Relaxed structures: Fd-3m NdPt2(100) on Fm-3m TiN(100)

4 cells of NdPt2(100) on 13 of TiN(100), with [01-1] along [015]; the film is strained by −1.4% and −1.4% in the plane and +2.0% along its normal. The learned potential PET-MAD placed the film on the substrate, for up to three pairs of terminations. DFT then relaxed up to 6 Å on each side of the interface, with the rest of the substrate held and the rest of the film rigid, and the same atoms of each slab alone.

The strained slab of Fd-3m NdPt2(100) alone (24 Nd and 48 Pt atoms), relaxed in r2SCAN+rVV10:
72
Lattice="-8.9787 -5.9858 0 5.9858 -8.9787 0 0 0 25.6" pbc="T T F"
Nd 0.905 -1.622 6.862
Nd 2.919 -9.656 8.235
Nd -1.189 -12.718 8.324
Nd -3.847 -8.026 8.621
Nd -0.721 -5.511 8.71
Pt -6.932 -6.749 9.113
Pt -0.36 -2.359 9.076
Pt -3.953 -11.319 9.184
Pt -1.568 -9.856 9.196
Pt 0.497 -8.319 9.182
Pt 2.893 -6.844 9.219
Pt -4.686 -5.22 9.211
Pt -2.816 -3.49 9.188
Nd 2.323 -3.814 9.913
Nd 5.412 -8.316 10.148
Nd 0.871 -11.193 10.509
Pt 0.879 -6.278 11.029
Pt -2.105 -11.683 11.135
Pt -5.142 -7.239 11.117
Pt -2.072 -1.76 11.114
Pt -3.628 -9.451 11.158
Pt 2.314 -8.575 11.219
Pt -6.599 -4.93 11.161
Pt -0.647 -4.075 11.21
Nd -0.848 -8.635 11.853
Nd -3.433 -4.841 11.876
Nd 3.877 -6.014 12.067
Nd 0.913 -1.555 12.094
Pt -2.484 -13.51 13.101
Pt -0.245 -12.008 13.15
Pt -5.49 -9.037 13.086
Pt 4.241 -8.99 13.115
Pt 1.291 -4.522 13.059
Pt 2.029 -10.524 13.154
Pt -3.282 -7.537 13.155
Pt -0.942 -5.989 13.161
Nd -2.858 -10.509 14.079
Nd 1.631 -7.516 14.079
Nd -5.851 -6.02 14.079
Nd -1.362 -3.027 14.079
Pt 0.142 -10.147 15.034
Pt -1.364 -7.894 15.022
Pt 4.631 -7.154 15.034
Pt -2.851 -5.658 15.034
Pt 3.126 -4.901 15.022
Pt -4.357 -3.404 15.022
Pt 1.638 -2.665 15.034
Pt 0.133 -0.411 15.022
Nd -1.368 -12.756 16.173
Nd 3.122 -9.763 16.173
Nd -4.361 -8.267 16.173
Nd 0.129 -5.274 16.173
Pt -3.99 -11.263 16.976
Pt -1.723 -9.752 16.979
Pt 0.499 -8.27 16.976
Pt -6.983 -6.773 16.976
Pt 2.766 -6.759 16.979
Pt -4.716 -5.263 16.979
Pt -2.494 -3.78 16.976
Pt -0.227 -2.27 16.979
Nd 0.872 -11.255 18.636
Nd 5.362 -8.262 18.636
Nd -2.121 -6.766 18.636
Nd 2.369 -3.773 18.636
Pt -2.091 -11.661 18.877
Pt -3.637 -9.345 18.871
Pt 2.398 -8.668 18.877
Pt -5.084 -7.172 18.877
Pt 0.852 -6.352 18.871
Pt -6.63 -4.856 18.871
Pt -0.595 -4.179 18.877
Pt -2.141 -1.863 18.871
